Relaxed structures from a DFT study of SiCl3N(C(CH3)(NCH(CH3)2))(CH(CH3)2) adsorbed on Si-terminated CoSi2(111)

They can include metastable forms and reference structures, such as a clean host or a free molecule. Learned potentials proposed many of the starting structures, and made any amorphous part.

A slab (C8Cl3Co48H17N2Si97), relaxed in rev-vdW-DF2 with the first 72 atoms held:
175
Lattice="13.1029 0 0 -6.5515 11.3475 0 0 0 30" pbc="T T F"
Si 4.368 0 6
Si 10.919 0 6
Si 1.092 1.891 6
Si 7.643 1.891 6
Si -2.184 3.783 6
Si 4.368 3.783 6
Si 1.092 5.674 6
Si 7.643 5.674 6
Si -2.184 7.565 6
Si 4.368 7.565 6
Si -5.46 9.456 6
Si 1.092 9.456 6
Co 2.184 0 6.772
Co 8.735 0 6.772
Co -1.092 1.891 6.772
Co 5.46 1.891 6.772
Co 2.184 3.783 6.772
Co 8.735 3.783 6.772
Co -1.092 5.674 6.772
Co 5.459 5.674 6.772
Co -4.368 7.565 6.772
Co 2.184 7.565 6.772
Co -1.092 9.456 6.772
Co 5.459 9.456 6.772
Si 0 0 7.544
Si 6.551 0 7.544
Si 3.276 1.891 7.544
Si 9.827 1.891 7.544
Si 0 3.783 7.544
Si 6.551 3.783 7.544
Si -3.276 5.674 7.544
Si 3.276 5.674 7.544
Si 0 7.565 7.544
Si 6.551 7.565 7.544
Si -3.276 9.456 7.544
Si 3.276 9.456 7.544
Si 2.184 0 9.088
Si 8.735 0 9.088
Si -1.092 1.891 9.088
Si 5.46 1.891 9.088
Si 2.184 3.783 9.088
Si 8.735 3.783 9.088
Si -1.092 5.674 9.088
Si 5.459 5.674 9.088
Si -4.368 7.565 9.088
Si 2.184 7.565 9.088
Si -1.092 9.456 9.088
Si 5.459 9.456 9.088
Co 0 0 9.861
Co 6.551 0 9.861
Co 3.276 1.891 9.861
Co 9.827 1.891 9.861
Co 0 3.783 9.861
Co 6.551 3.783 9.861
Co -3.276 5.674 9.861
Co 3.276 5.674 9.861
Co 0 7.565 9.861
Co 6.551 7.565 9.861
Co -3.276 9.456 9.861
Co 3.276 9.456 9.861
Si 4.368 0 10.633
Si 10.919 0 10.633
Si 1.092 1.891 10.633
Si 7.643 1.891 10.633
Si -2.184 3.783 10.633
Si 4.368 3.783 10.633
Si 1.092 5.674 10.633
Si 7.643 5.674 10.633
Si -2.184 7.565 10.633
Si 4.368 7.565 10.633
Si -5.46 9.456 10.633
Si 1.092 9.456 10.633
Si 3.272 1.885 12.186
Si 9.826 1.885 12.186
Si -0.001 3.777 12.186
Si 6.549 3.777 12.186
Si 3.273 5.67 12.185
Si 9.825 5.669 12.186
Si -0.002 7.561 12.186
Si 6.549 7.561 12.187
Si -3.279 9.451 12.186
Si 3.273 9.453 12.186
Si -0.003 11.341 12.186
Si 6.549 11.342 12.187
Co 1.088 1.886 12.94
Co 7.642 1.884 12.935
Co 4.363 3.777 12.936
Co 10.918 3.776 12.937
Co 1.091 5.669 12.938
Co 7.641 5.67 12.938
Co -2.186 7.561 12.937
Co 4.364 7.562 12.937
Co 1.09 9.452 12.939
Co 7.641 9.451 12.94
Co -2.187 11.342 12.939
Co 4.366 11.343 12.941
Si 5.457 1.886 13.716
Si 12.009 1.886 13.727
Si 2.181 3.777 13.723
Si 8.733 3.777 13.715
Si -1.094 5.669 13.717
Si 5.456 5.67 13.716
Si 2.182 7.561 13.722
Si 8.734 7.561 13.724
Si -1.094 9.452 13.723
Si 5.458 9.452 13.724
Si -4.37 11.343 13.725
Si 2.183 11.343 13.725
Si 1.09 1.888 15.258
Si 7.645 1.887 15.251
Si 4.365 3.781 15.252
Si 10.92 3.778 15.255
Si 1.093 5.671 15.254
Si 7.643 5.672 15.257
Si -2.185 7.566 15.254
Si 4.366 7.564 15.253
Si -5.457 9.455 15.259
Si 1.093 9.456 15.255
Si -2.186 11.344 15.258
Si 4.369 11.346 15.259
Co 5.459 1.888 16.012
Co 12.01 1.888 16.032
Co 2.18 3.78 16.026
Co 8.733 3.777 16.011
Co -1.093 5.67 16.015
Co 5.456 5.669 16.014
Co -4.366 7.562 16.027
Co 2.185 7.562 16.024
Co -1.094 9.453 16.026
Co 5.46 9.452 16.025
Co -4.369 11.342 16.027
Co 2.185 11.343 16.029
Si 3.273 1.89 16.703
Si 9.823 1.89 16.715
Si -0.004 3.781 16.716
Si 6.551 3.776 16.702
Si 3.276 5.669 16.713
Si 9.823 5.666 16.7
Si 0.002 7.56 16.691
Si 6.549 7.557 16.701
Si -3.276 9.451 16.732
Si 3.276 9.451 16.717
Si 0.001 11.345 16.704
Si 6.552 11.342 16.719
H 4.15 0.431 19.109
H -1.697 6.808 19.177
H 7.419 8.865 19.222
H -0.758 9.936 19.473
H 5.688 1.046 19.771
Cl 7.095 5.683 19.802
H -0.564 8.012 19.826
H -4.82 10.251 19.946
C 4.809 0.422 19.991
C -1.446 7.408 20.064
Cl 10.159 4.602 20.171
C 7.588 9.429 20.152
C -1.334 10.337 20.335
C -2.593 8.295 20.47
H 6.621 9.847 20.473
N -2.548 9.57 20.571
H 4.257 0.872 20.83
N -3.818 7.66 20.779
Si 8.833 6 20.868
H -1.174 6.709 20.868
C 8.126 8.51 21.25
H 0.452 10.941 21.426
H 7.321 7.784 21.461
C -0.439 10.313 21.579
H -0.107 9.293 21.819
H -4.015 10.066 22.436
H -0.993 10.704 22.447
C -4.704 9.227 22.573
Cl 8.427 5.482 22.819
H 7.446 9.606 22.971
H -4.28 8.533 23.313

A slab (C8Cl3Co48H17N2Si97), relaxed in rev-vdW-DF2 with the first 72 atoms held:
175
Lattice="13.1029 0 0 -6.5515 11.3475 0 0 0 30" pbc="T T F"
Si 4.368 0 6
Si 10.919 0 6
Si 1.092 1.891 6
Si 7.643 1.891 6
Si -2.184 3.783 6
Si 4.368 3.783 6
Si 1.092 5.674 6
Si 7.643 5.674 6
Si -2.184 7.565 6
Si 4.368 7.565 6
Si -5.46 9.456 6
Si 1.092 9.456 6
Co 2.184 0 6.772
Co 8.735 0 6.772
Co -1.092 1.891 6.772
Co 5.46 1.891 6.772
Co 2.184 3.783 6.772
Co 8.735 3.783 6.772
Co -1.092 5.674 6.772
Co 5.459 5.674 6.772
Co -4.368 7.565 6.772
Co 2.184 7.565 6.772
Co -1.092 9.456 6.772
Co 5.459 9.456 6.772
Si 0 0 7.544
Si 6.551 0 7.544
Si 3.276 1.891 7.544
Si 9.827 1.891 7.544
Si 0 3.783 7.544
Si 6.551 3.783 7.544
Si -3.276 5.674 7.544
Si 3.276 5.674 7.544
Si 0 7.565 7.544
Si 6.551 7.565 7.544
Si -3.276 9.456 7.544
Si 3.276 9.456 7.544
Si 2.184 0 9.088
Si 8.735 0 9.088
Si -1.092 1.891 9.088
Si 5.46 1.891 9.088
Si 2.184 3.783 9.088
Si 8.735 3.783 9.088
Si -1.092 5.674 9.088
Si 5.459 5.674 9.088
Si -4.368 7.565 9.088
Si 2.184 7.565 9.088
Si -1.092 9.456 9.088
Si 5.459 9.456 9.088
Co 0 0 9.861
Co 6.551 0 9.861
Co 3.276 1.891 9.861
Co 9.827 1.891 9.861
Co 0 3.783 9.861
Co 6.551 3.783 9.861
Co -3.276 5.674 9.861
Co 3.276 5.674 9.861
Co 0 7.565 9.861
Co 6.551 7.565 9.861
Co -3.276 9.456 9.861
Co 3.276 9.456 9.861
Si 4.368 0 10.633
Si 10.919 0 10.633
Si 1.092 1.891 10.633
Si 7.643 1.891 10.633
Si -2.184 3.783 10.633
Si 4.368 3.783 10.633
Si 1.092 5.674 10.633
Si 7.643 5.674 10.633
Si -2.184 7.565 10.633
Si 4.368 7.565 10.633
Si -5.46 9.456 10.633
Si 1.092 9.456 10.633
Si 3.274 1.888 12.186
Si 9.823 1.888 12.186
Si -0.004 3.778 12.185
Si 6.549 3.777 12.186
Si 3.272 5.666 12.186
Si 9.822 5.669 12.186
Si -0.003 7.559 12.186
Si 6.549 7.558 12.186
Si -3.277 9.451 12.186
Si 3.273 9.451 12.186
Si -0.002 11.344 12.186
Si 6.549 11.343 12.186
Co 1.09 1.888 12.936
Co 7.641 1.886 12.94
Co 4.366 3.778 12.941
Co 10.915 3.779 12.938
Co 1.088 5.667 12.937
Co 7.639 5.668 12.94
Co -2.188 7.559 12.938
Co 4.365 7.557 12.937
Co 7.642 9.449 12.935
Co 1.088 9.452 12.937
Co -2.185 11.344 12.939
Co 4.364 11.344 12.937
Si 5.458 1.887 13.726
Si 12.008 1.888 13.718
Si 2.182 3.778 13.724
Si 8.732 3.778 13.724
Si -1.095 5.67 13.723
Si 5.457 5.669 13.728
Si 2.181 7.56 13.717
Si 8.732 7.559 13.723
Si -1.095 9.451 13.72
Si 5.457 9.451 13.714
Si -4.37 11.343 13.716
Si 2.181 11.343 13.725
Si 10.918 -0.001 15.255
Si 1.091 1.891 15.252
Si 7.641 1.888 15.258
Si -2.184 3.783 15.254
Si 4.369 3.781 15.259
Si 1.09 5.67 15.254
Si 7.64 5.671 15.258
Si -2.188 7.561 15.255
Si 4.366 7.561 15.256
Si 1.088 9.456 15.255
Si 7.643 9.451 15.252
Si -2.183 11.345 15.258
Co -1.091 1.889 16.018
Co 5.46 1.885 16.029
Co 2.183 3.78 16.027
Co 8.732 3.779 16.026
Co -1.095 5.67 16.026
Co 5.456 5.67 16.033
Co 2.18 7.561 16.013
Co 8.732 7.559 16.026
Co -1.097 9.452 16.02
Co 5.457 9.453 16.009
Co -4.371 11.343 16.012
Co 2.181 11.343 16.029
Si 3.271 1.887 16.698
Si 9.831 1.89 16.694
Si -0.003 3.778 16.715
Si 6.549 3.778 16.719
Si 3.271 5.674 16.717
Si 9.825 5.668 16.716
Si -0.004 7.561 16.699
Si 6.547 7.564 16.713
Si -3.281 9.45 16.708
Si 3.272 9.45 16.704
Si -0.001 11.335 16.728
Si 6.551 11.341 16.702
H -2.375 11.215 19.01
H 8.899 1.327 19.248
H 1.061 8.169 19.406
H 5.73 1.749 19.534
H 3.312 1.245 19.749
Cl 11.271 0.225 19.905
C 4.064 0.461 19.931
H 7.603 2.237 20.046
Cl 4.114 8.365 19.992
H -0.456 8.939 19.961
C 8.323 1.423 20.181
C 5.403 1.066 20.347
C 0.421 8.364 20.28
C 7.614 0.133 20.503
N -0.207 11.319 20.545
H 0.089 7.394 20.681
H -2.865 11.138 20.719
N 1.871 10.361 20.811
Si 3.581 10.162 20.858
H 9.025 1.709 20.977
C 1.207 9.117 21.354
H 4.502 2.67 21.514
C 5.251 1.873 21.641
H 2.046 8.458 21.64
H 6.201 2.337 21.944
H -0.526 9.871 22.448
H 4.92 1.213 22.457
C 0.422 9.361 22.644
Cl 4.228 10.085 22.81
H 0.215 8.389 23.117
H 1.013 9.963 23.351

A slab (C8Cl3Co48H17N2Si97), relaxed in rev-vdW-DF2 with the first 72 atoms held:
175
Lattice="13.1029 0 0 -6.5515 11.3475 0 0 0 30" pbc="T T F"
Si 4.368 0 6
Si 10.919 0 6
Si 1.092 1.891 6
Si 7.643 1.891 6
Si -2.184 3.783 6
Si 4.368 3.783 6
Si 1.092 5.674 6
Si 7.643 5.674 6
Si -2.184 7.565 6
Si 4.368 7.565 6
Si -5.46 9.456 6
Si 1.092 9.456 6
Co 2.184 0 6.772
Co 8.735 0 6.772
Co -1.092 1.891 6.772
Co 5.46 1.891 6.772
Co 2.184 3.783 6.772
Co 8.735 3.783 6.772
Co -1.092 5.674 6.772
Co 5.459 5.674 6.772
Co -4.368 7.565 6.772
Co 2.184 7.565 6.772
Co -1.092 9.456 6.772
Co 5.459 9.456 6.772
Si 0 0 7.544
Si 6.551 0 7.544
Si 3.276 1.891 7.544
Si 9.827 1.891 7.544
Si 0 3.783 7.544
Si 6.551 3.783 7.544
Si -3.276 5.674 7.544
Si 3.276 5.674 7.544
Si 0 7.565 7.544
Si 6.551 7.565 7.544
Si -3.276 9.456 7.544
Si 3.276 9.456 7.544
Si 2.184 0 9.088
Si 8.735 0 9.088
Si -1.092 1.891 9.088
Si 5.46 1.891 9.088
Si 2.184 3.783 9.088
Si 8.735 3.783 9.088
Si -1.092 5.674 9.088
Si 5.459 5.674 9.088
Si -4.368 7.565 9.088
Si 2.184 7.565 9.088
Si -1.092 9.456 9.088
Si 5.459 9.456 9.088
Co 0 0 9.861
Co 6.551 0 9.861
Co 3.276 1.891 9.861
Co 9.827 1.891 9.861
Co 0 3.783 9.861
Co 6.551 3.783 9.861
Co -3.276 5.674 9.861
Co 3.276 5.674 9.861
Co 0 7.565 9.861
Co 6.551 7.565 9.861
Co -3.276 9.456 9.861
Co 3.276 9.456 9.861
Si 4.368 0 10.633
Si 10.919 0 10.633
Si 1.092 1.891 10.633
Si 7.643 1.891 10.633
Si -2.184 3.783 10.633
Si 4.368 3.783 10.633
Si 1.092 5.674 10.633
Si 7.643 5.674 10.633
Si -2.184 7.565 10.633
Si 4.368 7.565 10.633
Si -5.46 9.456 10.633
Si 1.092 9.456 10.633
Si 3.274 1.886 12.187
Si 9.825 1.886 12.186
Si -0.002 3.778 12.186
Si 6.549 3.778 12.186
Si 3.273 5.67 12.186
Si 9.824 5.669 12.186
Si -0.004 7.561 12.186
Si 6.548 7.56 12.186
Si -3.279 9.451 12.187
Si 3.273 9.451 12.186
Si -0.003 11.342 12.186
Si 6.549 11.341 12.186
Co 1.089 1.886 12.937
Co 7.641 1.886 12.938
Co 4.366 3.778 12.938
Co 10.918 3.779 12.937
Co 1.089 5.671 12.938
Co 7.64 5.67 12.938
Co -2.187 7.559 12.939
Co 4.365 7.561 12.939
Co 7.64 9.45 12.938
Co 1.089 9.451 12.937
Co -2.186 11.342 12.938
Co 4.365 11.341 12.938
Si 5.457 1.887 13.723
Si 12.009 1.886 13.72
Si 2.181 3.779 13.717
Si 8.733 3.778 13.717
Si -1.094 5.67 13.724
Si 5.457 5.67 13.723
Si 2.182 7.562 13.723
Si 8.733 7.561 13.724
Si -1.094 9.452 13.722
Si 5.457 9.451 13.725
Si -4.37 11.342 13.72
Si 2.182 11.343 13.721
Si 4.367 -0.001 15.257
Si 1.092 1.888 15.256
Si 7.642 1.889 15.257
Si -2.183 3.782 15.254
Si 4.366 3.78 15.256
Si 1.09 5.675 15.254
Si 7.642 5.673 15.256
Si -2.185 7.562 15.257
Si 4.367 7.564 15.256
Si 1.091 9.455 15.255
Si 7.642 9.452 15.255
Si 4.368 11.343 15.255
Co 5.458 1.889 16.025
Co 12.011 1.887 16.02
Co 2.181 3.78 16.014
Co 8.736 3.779 16.015
Co -1.094 5.671 16.027
Co 5.457 5.67 16.025
Co 2.181 7.564 16.024
Co 8.733 7.56 16.027
Co -1.094 9.453 16.021
Co 5.458 9.451 16.028
Co -4.37 11.342 16.019
Co 2.183 11.344 16.021
Si 3.271 1.885 16.71
Si 9.829 1.887 16.702
Si -0.001 3.779 16.707
Si 6.555 3.78 16.706
Si 3.27 5.673 16.702
Si 9.824 5.667 16.714
Si -0.003 7.563 16.715
Si 6.549 7.559 16.717
Si -3.279 9.451 16.707
Si 3.273 9.454 16.715
Si -0.002 11.344 16.711
Si 6.551 11.342 16.711
H 4.6 4.038 19.044
H -2.431 11.188 19.113
H 7.866 1.564 19.298
H 6.511 3.655 19.31
H 2.941 3.668 19.54
H 8.876 2.989 19.666
Cl 0.659 1.99 19.846
H 5.707 0.022 19.916
C 3.966 3.798 19.912
C 8.057 2.355 20.04
C -1.858 10.966 20.028
H -1.791 9.872 20.129
C 6.797 3.183 20.285
C 4.507 2.565 20.6
H 3.985 4.672 20.579
N 5.749 2.301 20.762
H 7.882 4.954 20.93
N 3.558 1.615 21.049
H 8.381 1.874 20.976
C 3.987 0.189 21.258
C 7.065 4.31 21.288
H 6.176 4.937 21.443
H -3.507 10.976 21.354
Si 1.936 2.025 21.466
Cl 1.787 3.877 22.333
H 7.357 3.884 22.259
H 5.753 0.483 22.486
C -1.773 11.333 22.55
H -1.618 10.256 22.717
Cl 1.177 0.682 22.817
H 4.229 0.387 23.413

A slab (C8Cl3Co48H17N2Si97), relaxed in rev-vdW-DF2 with the first 72 atoms held:
175
Lattice="13.1029 0 0 -6.5515 11.3475 0 0 0 30" pbc="T T F"
Si 4.368 0 6
Si 10.919 0 6
Si 1.092 1.891 6
Si 7.643 1.891 6
Si -2.184 3.783 6
Si 4.368 3.783 6
Si 1.092 5.674 6
Si 7.643 5.674 6
Si -2.184 7.565 6
Si 4.368 7.565 6
Si -5.46 9.456 6
Si 1.092 9.456 6
Co 2.184 0 6.772
Co 8.735 0 6.772
Co -1.092 1.891 6.772
Co 5.46 1.891 6.772
Co 2.184 3.783 6.772
Co 8.735 3.783 6.772
Co -1.092 5.674 6.772
Co 5.459 5.674 6.772
Co -4.368 7.565 6.772
Co 2.184 7.565 6.772
Co -1.092 9.456 6.772
Co 5.459 9.456 6.772
Si 0 0 7.544
Si 6.551 0 7.544
Si 3.276 1.891 7.544
Si 9.827 1.891 7.544
Si 0 3.783 7.544
Si 6.551 3.783 7.544
Si -3.276 5.674 7.544
Si 3.276 5.674 7.544
Si 0 7.565 7.544
Si 6.551 7.565 7.544
Si -3.276 9.456 7.544
Si 3.276 9.456 7.544
Si 2.184 0 9.088
Si 8.735 0 9.088
Si -1.092 1.891 9.088
Si 5.46 1.891 9.088
Si 2.184 3.783 9.088
Si 8.735 3.783 9.088
Si -1.092 5.674 9.088
Si 5.459 5.674 9.088
Si -4.368 7.565 9.088
Si 2.184 7.565 9.088
Si -1.092 9.456 9.088
Si 5.459 9.456 9.088
Co 0 0 9.861
Co 6.551 0 9.861
Co 3.276 1.891 9.861
Co 9.827 1.891 9.861
Co 0 3.783 9.861
Co 6.551 3.783 9.861
Co -3.276 5.674 9.861
Co 3.276 5.674 9.861
Co 0 7.565 9.861
Co 6.551 7.565 9.861
Co -3.276 9.456 9.861
Co 3.276 9.456 9.861
Si 4.368 0 10.633
Si 10.919 0 10.633
Si 1.092 1.891 10.633
Si 7.643 1.891 10.633
Si -2.184 3.783 10.633
Si 4.368 3.783 10.633
Si 1.092 5.674 10.633
Si 7.643 5.674 10.633
Si -2.184 7.565 10.633
Si 4.368 7.565 10.633
Si -5.46 9.456 10.633
Si 1.092 9.456 10.633
Si 3.273 1.888 12.186
Si 9.824 1.888 12.187
Si -0.004 3.778 12.186
Si 6.548 3.78 12.186
Si 3.272 5.668 12.186
Si 9.824 5.669 12.187
Si -0.005 7.559 12.186
Si 6.549 7.559 12.186
Si -3.278 9.452 12.186
Si 3.273 9.451 12.186
Si -0.003 11.344 12.185
Si 6.549 11.343 12.187
Co 1.089 1.888 12.938
Co 7.639 1.889 12.937
Co 4.365 3.779 12.94
Co 10.916 3.778 12.939
Co 1.088 5.669 12.939
Co 7.641 5.67 12.94
Co -2.188 7.561 12.94
Co 4.366 7.559 12.936
Co 1.087 9.452 12.936
Co 7.641 9.45 12.938
Co -2.186 11.344 12.938
Co 4.365 11.344 12.938
Si 5.457 1.888 13.722
Si 12.009 1.888 13.725
Si 2.181 3.779 13.723
Si 8.733 3.779 13.723
Si -1.095 5.67 13.723
Si 5.458 5.67 13.726
Si 2.181 7.561 13.717
Si 8.732 7.561 13.726
Si -1.095 9.452 13.723
Si 5.457 9.452 13.717
Si -4.37 11.344 13.718
Si 2.18 11.344 13.716
Si 10.918 0 15.257
Si 1.09 1.893 15.255
Si 7.641 1.892 15.253
Si -2.182 3.782 15.258
Si 4.367 3.783 15.256
Si 1.089 5.671 15.258
Si 7.643 5.673 15.258
Si -2.188 7.564 15.257
Si 4.368 7.562 15.252
Si 1.089 9.456 15.252
Si 7.643 9.453 15.255
Si -2.184 11.346 15.254
Co -1.091 1.89 16.028
Co 5.46 1.889 16.024
Co 2.18 3.781 16.026
Co 8.734 3.78 16.024
Co -1.095 5.67 16.024
Co 5.458 5.67 16.03
Co 2.182 7.563 16.014
Co 8.732 7.562 16.031
Co -1.097 9.455 16.025
Co 5.456 9.452 16.014
Co -4.371 11.344 16.016
Co 2.179 11.344 16.013
Si 3.277 1.886 16.692
Si 9.823 1.885 16.7
Si -0.003 3.78 16.731
Si 6.551 3.778 16.717
Si 3.274 5.672 16.708
Si 9.826 5.67 16.717
Si -0.004 7.565 16.699
Si 6.547 7.564 16.716
Si -3.281 9.456 16.716
Si 3.273 9.452 16.704
Si -0.001 11.344 16.713
Si 6.546 11.341 16.702
H 1.44 1.292 19.143
H 10.607 3.315 19.207
H 0.714 6.287 19.181
H 2.38 4.444 19.45
H 2.582 2.517 19.737
Cl 10.307 0.116 19.804
H 2.276 6.892 19.795
H -1.647 4.709 19.937
C 1.72 1.901 20.014
C 1.406 6.262 20.037
C 10.763 3.883 20.138
Cl 6.828 10.422 20.221
C 1.828 4.824 20.338
H 9.791 4.296 20.448
C 0.579 2.774 20.465
N 0.622 4.048 20.589
H 2.036 1.211 20.811
N -0.638 2.129 20.782
Si 12.029 0.466 20.886
H 0.885 6.695 20.905
C 11.296 2.971 21.243
H 10.494 2.239 21.446
H 3.641 5.412 21.392
C 2.758 4.776 21.555
H 3.103 3.752 21.759
H -0.872 4.538 22.435
H 2.227 5.141 22.447
C -1.553 3.692 22.568
Cl 5.056 11.314 22.837
H 10.589 4.062 22.957
H -1.13 3.004 23.313
